Relaxed surfaces of V2Ni6O9 (P-31c)

Miller indices refer to the conventional cell with roughly a = 5.1 Å, c = 14.4 Å. A slab's termination, or an adsorbate's site, needn't be the most stable one. Unless it was free, the lattice is the bulk crystal's, which may come from another functional.

A (2-1-14) slab (60 Ni, 90 O and 20 V atoms), relaxed in r2SCAN:
170
Lattice="8.8301 0 0 0 17.5929 0 0 0 23.0666" pbc="T T F"
O 1.436 1.665 7.071
O 7.394 10.462 7.071
Ni 5.848 0.064 7.342
O 7.53 4.508 7.34
Ni 2.982 8.86 7.342
O 1.3 13.305 7.34
Ni 0.054 0.037 7.444
Ni 2.864 0 7.43
O 4.252 1.406 7.412
V 3.018 2.928 7.366
V 8.77 2.929 7.42
O 1.489 4.366 7.409
O 4.281 4.479 7.364
Ni 5.897 5.777 7.363
Ni 0.055 5.93 7.413
Ni 2.943 5.927 7.408
O 4.456 7.338 7.389
O 1.497 7.376 7.385
O 7.37 7.372 7.386
Ni 5.966 8.797 7.43
Ni 8.776 8.833 7.444
O 4.578 10.203 7.412
V 0.06 11.725 7.419
V 5.812 11.724 7.366
O 7.341 13.163 7.409
O 4.549 13.275 7.364
Ni 2.934 14.573 7.363
Ni 5.887 14.724 7.408
Ni 8.775 14.726 7.413
O 4.374 16.134 7.388
O 1.46 16.168 7.386
O 7.333 16.172 7.385
O 7.462 1.424 7.496
O 1.368 10.22 7.495
O 5.843 0.018 9.332
O 2.987 8.814 9.332
O 3.067 2.926 9.388
O 8.751 2.969 9.403
Ni 4.464 4.379 9.408
Ni 7.346 4.398 9.394
O 5.906 5.843 9.423
Ni 7.379 7.346 9.412
O 5.763 11.723 9.387
O 0.079 11.766 9.402
Ni 1.484 13.194 9.394
Ni 4.366 13.176 9.407
O 2.924 14.639 9.422
Ni 1.451 16.142 9.412
V 4.399 1.435 9.471
V 7.321 1.45 9.462
Ni 1.484 4.339 9.455
O 2.947 5.836 9.465
O 0.027 5.853 9.474
Ni 1.529 7.328 9.464
Ni 4.402 7.313 9.451
O 0.109 8.752 9.469
O 5.807 8.773 9.499
V 1.509 10.247 9.462
V 4.431 10.231 9.47
Ni 7.346 13.135 9.455
O 5.883 14.632 9.465
O 8.803 14.649 9.474
Ni 4.428 16.109 9.451
Ni 7.301 16.125 9.464
O 8.721 17.548 9.469
O 3.023 17.569 9.499
O 5.898 2.826 9.56
O 2.932 11.622 9.559
O 7.367 7.351 11.423
O 1.463 16.148 11.423
O 7.473 1.444 11.497
O 4.298 1.484 11.543
Ni 0.039 2.901 11.507
Ni 2.906 2.916 11.523
O 1.474 4.372 11.525
O 4.415 4.365 11.533
O 7.356 4.357 11.542
Ni 5.924 5.813 11.544
Ni 2.954 5.878 11.495
O 4.532 7.245 11.524
V 5.917 8.763 11.533
V 8.826 8.763 11.533
O 1.357 10.24 11.497
O 4.532 10.28 11.543
Ni 5.924 11.713 11.523
Ni 8.791 11.697 11.507
O 1.474 13.153 11.541
O 4.415 13.161 11.533
O 7.356 13.169 11.525
Ni 2.906 14.609 11.544
Ni 5.876 14.674 11.495
O 4.298 16.041 11.523
V 0.004 17.559 11.533
V 2.913 17.559 11.533
O 1.463 1.378 11.644
Ni 5.876 2.851 11.572
Ni 8.791 5.828 11.56
O 1.357 7.285 11.569
O 7.367 10.174 11.644
Ni 2.954 11.647 11.572
Ni 0.039 14.625 11.559
O 7.473 16.082 11.569
O 2.932 5.904 13.507
O 5.898 14.7 13.507
Ni 4.428 1.416 13.615
Ni 7.301 1.401 13.603
O 2.924 2.886 13.644
O 5.883 2.893 13.602
O 8.803 2.876 13.593
Ni 7.346 4.39 13.612
V 1.509 7.279 13.605
V 4.431 7.294 13.597
O 0.109 8.774 13.598
O 5.807 8.753 13.567
Ni 1.529 10.197 13.603
Ni 4.402 10.212 13.615
O 0.027 11.673 13.593
O 2.947 11.69 13.602
O 5.906 11.682 13.644
Ni 1.484 13.187 13.611
V 4.399 16.091 13.596
V 7.321 16.076 13.605
O 3.023 17.549 13.567
O 8.721 17.57 13.598
Ni 1.451 1.383 13.654
Ni 1.484 4.331 13.672
Ni 4.366 4.35 13.659
O 0.079 5.76 13.664
O 5.763 5.803 13.679
O 2.987 8.711 13.735
Ni 7.379 10.18 13.654
Ni 4.464 13.146 13.659
Ni 7.346 13.128 13.672
O 3.067 14.599 13.679
O 8.751 14.556 13.664
O 5.843 17.508 13.735
V 0.06 5.8 15.647
O 1.368 7.305 15.571
Ni 5.966 8.729 15.637
Ni 8.776 8.692 15.623
V 8.77 14.597 15.647
O 7.462 16.102 15.571
Ni 0.054 17.489 15.623
Ni 2.864 17.525 15.637
O 1.46 1.357 15.681
O 4.374 1.391 15.678
O 7.333 1.353 15.681
Ni 5.887 2.802 15.658
Ni 8.775 2.799 15.654
Ni 2.934 2.952 15.704
O 1.3 4.221 15.726
O 4.549 4.25 15.702
O 7.341 4.363 15.658
V 5.812 5.802 15.701
O 4.578 7.323 15.655
Ni 2.982 8.665 15.724
O 1.497 10.15 15.681
O 4.456 10.188 15.678
O 7.37 10.154 15.681
Ni 0.055 11.596 15.654
Ni 2.943 11.598 15.658
Ni 5.897 11.749 15.703
O 4.281 13.047 15.702
O 7.53 13.017 15.726
O 1.489 13.159 15.657
V 3.018 14.598 15.701
O 4.252 16.119 15.655
Ni 5.848 17.462 15.724
O 7.394 7.064 15.996
O 1.436 15.86 15.996

A (2-1-13) slab (60 Ni, 90 O and 20 V atoms, net moment 2 μB), relaxed in r2SCAN with the first 65 atoms held:
170
Lattice="8.8301 0 0 4.415 16.2489 0 0 0 25.6539" pbc="T T F"
Ni 2.949 6.615 10.758
Ni 5.926 6.578 10.828
Ni 8.785 6.582 10.819
O 1.472 5.133 10.987
O 4.415 5.125 10.982
O 7.358 5.118 10.978
Ni 2.904 3.673 11.137
Ni 8.875 3.668 11.146
Ni 5.881 3.636 11.207
O 4.315 2.252 11.311
O 7.458 2.252 11.31
V 2.943 0.763 11.545
V 8.83 0.763 11.545
O 1.472 2.171 11.463
O 5.887 15.604 11.627
O 8.73 15.524 11.778
O 11.873 15.523 11.779
Ni 4.46 14.107 11.943
Ni 10.296 14.139 11.883
Ni 7.319 14.102 11.952
O 5.887 12.642 12.103
O 8.83 12.65 12.107
O 11.773 12.658 12.111
Ni 4.37 11.193 12.271
Ni 7.364 11.161 12.331
Ni 10.341 11.198 12.262
O 5.788 9.777 12.435
O 8.93 9.776 12.436
O 2.943 9.696 12.587
V 4.415 8.288 12.669
V 10.302 8.288 12.669
O 2.943 6.88 12.751
O 5.788 6.799 12.904
O 8.93 6.799 12.903
Ni 7.364 5.415 13.007
Ni 1.511 5.378 13.077
Ni 4.37 5.383 13.068
O 2.943 3.918 13.227
O 5.887 3.934 13.236
O 8.83 3.926 13.232
Ni 4.46 2.469 13.395
Ni 7.319 2.473 13.386
Ni 1.466 2.436 13.456
O 3.043 1.053 13.559
O 8.73 1.052 13.56
O 5.887 0.971 13.712
V 8.83 15.813 13.794
V 11.773 15.813 13.794
O 10.302 14.405 13.876
O 4.315 14.324 14.027
O 7.458 14.323 14.028
Ni 5.881 12.94 14.132
Ni 8.875 12.907 14.192
Ni 11.734 12.903 14.201
O 10.302 11.443 14.352
O 4.415 11.45 14.356
O 7.358 11.458 14.36
Ni 5.926 9.998 14.511
Ni 8.785 9.993 14.52
Ni 2.949 9.961 14.58
O 4.515 8.577 14.685
O 10.203 8.577 14.684
O 7.358 8.496 14.836
V 5.887 7.088 14.918
V 8.83 7.088 14.918
Ni 5.877 0.172 7.489
O 4.301 1.497 7.458
O 7.488 1.503 7.477
Ni 0.169 0.218 7.578
Ni 2.819 0.163 7.555
O 5.887 15.029 7.629
O 8.843 14.972 7.672
O 11.702 14.991 7.682
Ni 7.372 13.467 7.819
Ni 4.347 13.631 7.841
Ni 10.304 13.583 7.847
O 5.721 12.225 7.949
O 2.973 9.345 8.049
O 11.765 12.055 8.029
O 8.949 12.16 7.981
V 4.483 10.673 8.206
V 10.221 10.655 8.166
O 8.971 9.165 8.391
Ni 7.378 7.848 8.508
O 5.775 9.197 8.492
Ni 4.338 7.836 8.63
Ni 10.366 7.787 8.593
O 2.938 6.365 8.747
O 8.857 6.348 8.755
O 5.883 6.381 8.751
Ni 1.46 4.818 8.95
Ni 4.445 4.971 8.947
Ni 7.341 4.987 8.939
V 4.323 2.028 9.107
V 7.416 2.052 9.111
O 3.1 3.545 9.106
O 8.664 3.549 9.106
O 5.882 3.346 9.152
O 5.879 0.645 9.432
O 3.037 0.5 9.548
O 8.739 0.531 9.584
Ni 5.886 15.306 9.659
Ni 8.873 15.319 9.701
Ni 11.718 15.341 9.719
O 7.354 13.84 9.849
O 10.305 13.828 9.891
O 4.389 13.857 9.88
Ni 5.903 12.4 9.992
Ni 8.786 12.377 10.015
Ni 11.766 12.342 10.062
O 10.177 10.928 10.167
O 4.496 10.985 10.179
O 7.347 10.864 10.338
V 5.922 9.495 10.448
V 8.831 9.456 10.428
O 7.382 8.042 10.489
O 10.212 8.02 10.639
O 4.512 8.02 10.675
O 7.379 5.716 15.005
O 4.532 5.643 15.176
O 10.241 5.597 15.172
Ni 2.96 4.244 15.278
Ni 5.931 4.202 15.333
Ni 8.813 4.194 15.326
O 1.494 2.752 15.464
O 4.411 2.763 15.459
O 7.37 2.759 15.493
Ni 2.907 1.283 15.622
Ni 8.881 1.288 15.643
Ni 5.901 1.283 15.692
O 11.859 16.139 15.827
O 8.764 16.151 15.82
V 7.382 14.619 16.045
O 5.897 16.02 15.953
V 4.434 14.614 16.065
O 5.909 13.111 16.175
O 8.707 13.04 16.291
O 11.925 13.04 16.299
Ni 4.485 11.587 16.391
Ni 7.316 11.574 16.399
Ni 10.298 11.617 16.534
O 2.962 10.176 16.59
O 5.889 10.183 16.584
O 8.812 10.173 16.582
Ni 4.337 8.728 16.738
Ni 10.366 8.756 16.725
Ni 7.359 8.702 16.822
O 5.762 7.384 16.939
O 8.956 7.373 16.874
V 10.243 5.905 17.15
V 4.498 5.914 17.179
O 2.957 4.516 17.333
O 2.935 7.236 17.297
O 5.761 4.415 17.372
O 8.985 4.399 17.388
Ni 1.504 2.978 17.509
Ni 4.392 3.008 17.494
Ni 7.381 3.153 17.519
O 2.93 1.568 17.7
O 8.863 1.586 17.697
O 5.916 1.656 17.707
Ni 4.446 0.251 17.838
Ni 7.363 0.267 17.842
Ni 1.479 0.082 17.931
V 9.008 13.779 18.023
V 11.614 13.791 18.031
O 7.489 15.015 18.043
O 4.308 15.018 18.058
O 10.313 12.442 18.412
O 10.308 15.153 18.357

A (2-1-12) slab (60 Ni, 90 O and 20 V atoms), relaxed in r2SCAN:
170
Lattice="8.8301 0 0 0 15.2164 0 0 0 27.1466" pbc="T T F"
O 1.461 4.351 7.311
O 1.473 1.678 7.751
V 0.168 3.078 7.884
V 2.775 3.084 7.88
O 4.299 1.862 8.043
O 7.474 1.857 8.047
O 0.115 9.448 8.228
O 5.762 9.455 8.226
Ni 5.879 0.589 8.353
Ni 7.357 8.171 8.438
Ni 0.022 0.431 8.464
Ni 2.935 0.414 8.462
Ni 1.607 8.193 8.532
Ni 4.242 8.249 8.533
O 2.963 6.845 8.797
O 1.493 14.284 8.814
O 4.427 14.349 8.803
O 7.333 14.365 8.796
O 5.94 6.785 8.866
O 8.768 6.793 8.855
Ni 1.446 5.428 9.058
Ni 7.319 5.446 9.219
Ni 4.502 5.486 9.2
Ni 2.948 12.846 9.223
Ni 5.9 13.029 9.186
Ni 8.793 13.006 9.214
O 8.709 4.022 9.509
O 3.094 4.071 9.477
O 5.886 3.969 9.622
O 7.356 11.484 9.599
O 1.325 11.641 9.565
O 4.556 11.652 9.554
V 0.069 10.191 9.795
V 5.814 10.2 9.792
V 4.405 2.534 9.964
V 7.366 2.525 9.972
O 5.882 1.157 10.273
O 7.353 8.861 10.311
O 3.017 1.056 10.405
O 8.758 1.052 10.408
O 1.38 8.767 10.479
O 4.508 8.771 10.489
Ni 2.944 7.352 10.787
Ni 5.941 7.387 10.846
Ni 8.782 7.374 10.825
Ni 1.475 14.924 10.765
Ni 4.457 14.914 10.803
Ni 7.312 14.928 10.82
O 1.466 5.935 11.128
O 4.421 5.93 11.191
O 7.363 5.923 11.213
O 2.942 13.497 11.178
O 5.902 13.498 11.188
O 8.813 13.51 11.204
Ni 2.895 4.52 11.529
Ni 1.496 12.089 11.548
Ni 4.381 12.085 11.549
Ni 0.054 4.515 11.552
Ni 5.884 4.484 11.594
Ni 7.361 12.041 11.59
O 4.32 3.146 11.9
O 7.451 3.14 11.907
O 0.072 10.725 11.857
O 5.81 10.725 11.853
O 1.476 3.099 12.034
O 2.94 10.618 12.096
V 2.968 1.683 12.34
V 8.809 1.685 12.348
V 1.451 9.29 12.397
V 4.432 9.294 12.407
O 1.474 0.34 12.672
O 2.941 7.866 12.698
O 4.32 0.189 12.818
O 7.454 0.195 12.831
O 0.093 7.847 12.869
O 5.79 7.85 12.875
Ni 5.883 14.08 13.139
Ni 1.513 6.465 13.212
Ni 4.369 6.469 13.221
Ni 7.362 6.485 13.176
Ni 0.049 14.076 13.226
Ni 2.9 14.069 13.227
O 0 5.045 13.573
O 2.945 5.04 13.567
O 5.886 5.051 13.58
O 7.358 12.646 13.564
O 1.472 12.661 13.583
O 4.415 12.654 13.573
Ni 4.461 3.621 13.925
Ni 7.317 3.626 13.935
Ni 5.93 11.238 13.92
Ni 8.781 11.231 13.921
Ni 1.468 3.606 13.971
Ni 2.947 11.227 14.008
O 3.04 2.241 14.272
O 8.737 2.244 14.278
O 1.376 9.895 14.316
O 4.51 9.902 14.328
O 5.889 2.225 14.449
O 7.356 9.751 14.475
V 4.398 0.796 14.74
V 7.379 0.801 14.749
V 0.021 8.406 14.799
V 5.862 8.408 14.807
O 7.354 6.992 15.113
O 5.89 14.689 15.051
O 4.51 6.945 15.247
O 1.379 6.951 15.24
O 3.02 14.582 15.293
O 8.758 14.582 15.29
Ni 2.946 5.607 15.553
Ni 5.935 5.571 15.618
Ni 8.776 5.576 15.595
Ni 4.449 13.223 15.598
Ni 7.334 13.219 15.599
Ni 1.469 13.266 15.557
O 1.467 4.168 15.933
O 0.017 11.797 15.943
O 4.409 4.161 15.956
O 7.364 4.156 16.019
O 2.929 11.809 15.959
O 5.888 11.81 15.969
Ni 0.048 2.717 16.322
Ni 2.889 2.704 16.301
Ni 1.518 10.379 16.327
Ni 4.373 10.393 16.344
Ni 5.886 2.738 16.359
Ni 7.355 10.384 16.382
O 4.322 1.32 16.658
O 7.449 1.324 16.668
O 0.072 9.039 16.739
O 5.813 9.035 16.741
O 1.477 1.23 16.835
O 2.948 8.934 16.874
V 1.464 7.566 17.175
V 4.425 7.557 17.183
V 3.016 15.107 17.355
V 8.761 15.116 17.351
O 2.944 6.122 17.525
O 1.474 13.824 17.548
O 0.121 6.069 17.638
O 4.274 13.655 17.593
O 7.505 13.667 17.581
O 5.736 6.019 17.67
Ni 1.511 4.645 17.928
Ni 4.328 4.604 17.947
Ni 0.037 12.301 17.933
Ni 5.882 12.462 17.924
Ni 2.93 12.278 17.961
Ni 7.384 4.663 18.089
O 5.867 3.246 18.35
O 0.062 3.298 18.292
O 2.89 3.305 18.281
O 4.403 10.958 18.344
O 7.337 11.023 18.333
O 1.497 10.943 18.351
Ni 4.588 1.842 18.614
Ni 7.223 1.898 18.615
Ni 1.473 1.92 18.709
Ni 5.895 9.676 18.685
Ni 8.808 9.66 18.682
Ni 2.951 9.502 18.793
O 3.068 0.636 18.921
O 8.715 0.642 18.919
O 1.356 8.234 19.099
O 4.531 8.229 19.103
V 6.055 7.007 19.267
V 8.662 7.013 19.263
O 7.357 8.413 19.395
O 7.369 5.74 19.836
